Relaxed structures: Zr2B3

In Zr2B3, every B atom was replaced by C, Al or Ga. Each began in the structure of Zr2B3, and the atoms and the lattice relaxed within its symmetry.

Zr2B3 (Cmcm), relaxed in r2SCAN+rVV10:
{"group": "Cmcm", "cell": {"a": 3.534, "b": 20.393, "c": 3.194}, "sites": [["B", "4c", 0, 0.3416, 0.25], ["B", "4c", 0, 0.3872, 0.75], ["B", "4c", 0, 0.4775, 0.75], ["Zr", "4c", 0, 0.0674, 0.75], ["Zr", "4c", 0, 0.2019, 0.25]]}

Zr2C3 (Cmcm), unstable to distortion according to a learned potential, relaxed in PBEsol:
{"group": "Cmcm", "cell": {"a": 3.172, "b": 21.245, "c": 3.355}, "sites": [["C", "4c", 0, 0.3002, 0.25], ["C", "4c", 0, 0.4133, 0.75], ["C", "4c", 0, 0.4813, 0.75], ["Zr", "4c", 0, 0.0647, 0.75], ["Zr", "4c", 0, 0.1942, 0.25]]}

Zr2C3 (Cmcm), unstable to distortion according to a learned potential, relaxed in r2SCAN+rVV10:
{"group": "Cmcm", "cell": {"a": 3.192, "b": 21.8, "c": 3.368}, "sites": [["C", "4c", 0, 0.2995, 0.75], ["C", "4c", 0, 0.416, 0.25], ["C", "4c", 0, 0.482, 0.25], ["Zr", "4c", 0, 0.0645, 0.25], ["Zr", "4c", 0, 0.1959, 0.75]]}

Zr2Al3 (Cmcm), unstable to distortion according to a learned potential, relaxed in r2SCAN:
{"group": "Cmcm", "cell": {"a": 3.281, "b": 26.126, "c": 4.352}, "sites": [["Al", "4c", 0, 0.3256, 0.75], ["Al", "4c", 0, 0.3796, 0.25], ["Al", "4c", 0, 0.4756, 0.25], ["Zr", "4c", 0, 0.0727, 0.25], ["Zr", "4c", 0, 0.2129, 0.75]]}

Zr2Al3 (Cmcm), unstable to distortion according to a learned potential, relaxed in PBEsol:
{"group": "Cmcm", "cell": {"a": 3.228, "b": 26.065, "c": 4.352}, "sites": [["Al", "4c", 0, 0.3251, 0.25], ["Al", "4c", 0, 0.3792, 0.75], ["Al", "4c", 0, 0.4756, 0.75], ["Zr", "4c", 0, 0.0728, 0.75], ["Zr", "4c", 0, 0.2134, 0.25]]}

Zr2Al3 (Cmcm), unstable to distortion according to a learned potential, relaxed in r2SCAN+rVV10:
{"group": "Cmcm", "cell": {"a": 3.27, "b": 26.098, "c": 4.348}, "sites": [["Al", "4c", 0, 0.3255, 0.75], ["Al", "4c", 0, 0.3795, 0.25], ["Al", "4c", 0, 0.4756, 0.25], ["Zr", "4c", 0, 0.0728, 0.25], ["Zr", "4c", 0, 0.213, 0.75]]}

Zr2Ga3 (Cmcm), relaxed in r2SCAN:
{"group": "Cmcm", "cell": {"a": 3.757, "b": 24.621, "c": 3.969}, "sites": [["Ga", "4c", 0, 0.3225, 0.75], ["Ga", "4c", 0, 0.3798, 0.25], ["Ga", "4c", 0, 0.4749, 0.25], ["Zr", "4c", 0, 0.0727, 0.25], ["Zr", "4c", 0, 0.2087, 0.75]]}

Zr2Ga3 (Cmcm), relaxed in r2SCAN+rVV10:
{"group": "Cmcm", "cell": {"a": 3.737, "b": 24.569, "c": 3.963}, "sites": [["Ga", "4c", 0, 0.3227, 0.75], ["Ga", "4c", 0, 0.3798, 0.25], ["Ga", "4c", 0, 0.475, 0.25], ["Zr", "4c", 0, 0.0727, 0.25], ["Zr", "4c", 0, 0.2089, 0.75]]}

Zr2Ga3 (Cmcm), relaxed in HSE06:
{"group": "Cmcm", "cell": {"a": 3.74, "b": 24.686, "c": 3.978}, "sites": [["Ga", "4c", 0, 0.3225, 0.75], ["Ga", "4c", 0, 0.3797, 0.25], ["Ga", "4c", 0, 0.4749, 0.25], ["Zr", "4c", 0, 0.0727, 0.25], ["Zr", "4c", 0, 0.2092, 0.75]]}

Zr2C3 (Cmcm), held on the lattice of Zr2B3, relaxed in r2SCAN:
{"group": "Cmcm", "cell": {"a": 3.54, "b": 20.428, "c": 3.198}, "sites": [["C", "4c", 0, 0.3051, 0.25], ["C", "4c", 0, 0.3811, 0.75], ["C", "4c", 0, 0.4483, 0.75], ["Zr", "4c", 0, 0.0645, 0.75], ["Zr", "4c", 0, 0.1977, 0.25]]}

Zr2C3 (Cmcm), held on the lattice of Zr2B3, relaxed in PBEsol:
{"group": "Cmcm", "cell": {"a": 3.501, "b": 20.299, "c": 3.179}, "sites": [["C", "4c", 0, 0.3242, 0.75], ["C", "4c", 0, 0.3736, 0.25], ["C", "4c", 0, 0.4438, 0.25], ["Zr", "4c", 0, 0.0703, 0.25], ["Zr", "4c", 0, 0.2037, 0.75]]}

Zr2C3 (Cmcm), held on the lattice of Zr2B3, relaxed in r2SCAN+rVV10:
{"group": "Cmcm", "cell": {"a": 3.534, "b": 20.393, "c": 3.194}, "sites": [["C", "4c", 0, 0.3056, 0.25], ["C", "4c", 0, 0.381, 0.75], ["C", "4c", 0, 0.4484, 0.75], ["Zr", "4c", 0, 0.0646, 0.75], ["Zr", "4c", 0, 0.1978, 0.25]]}
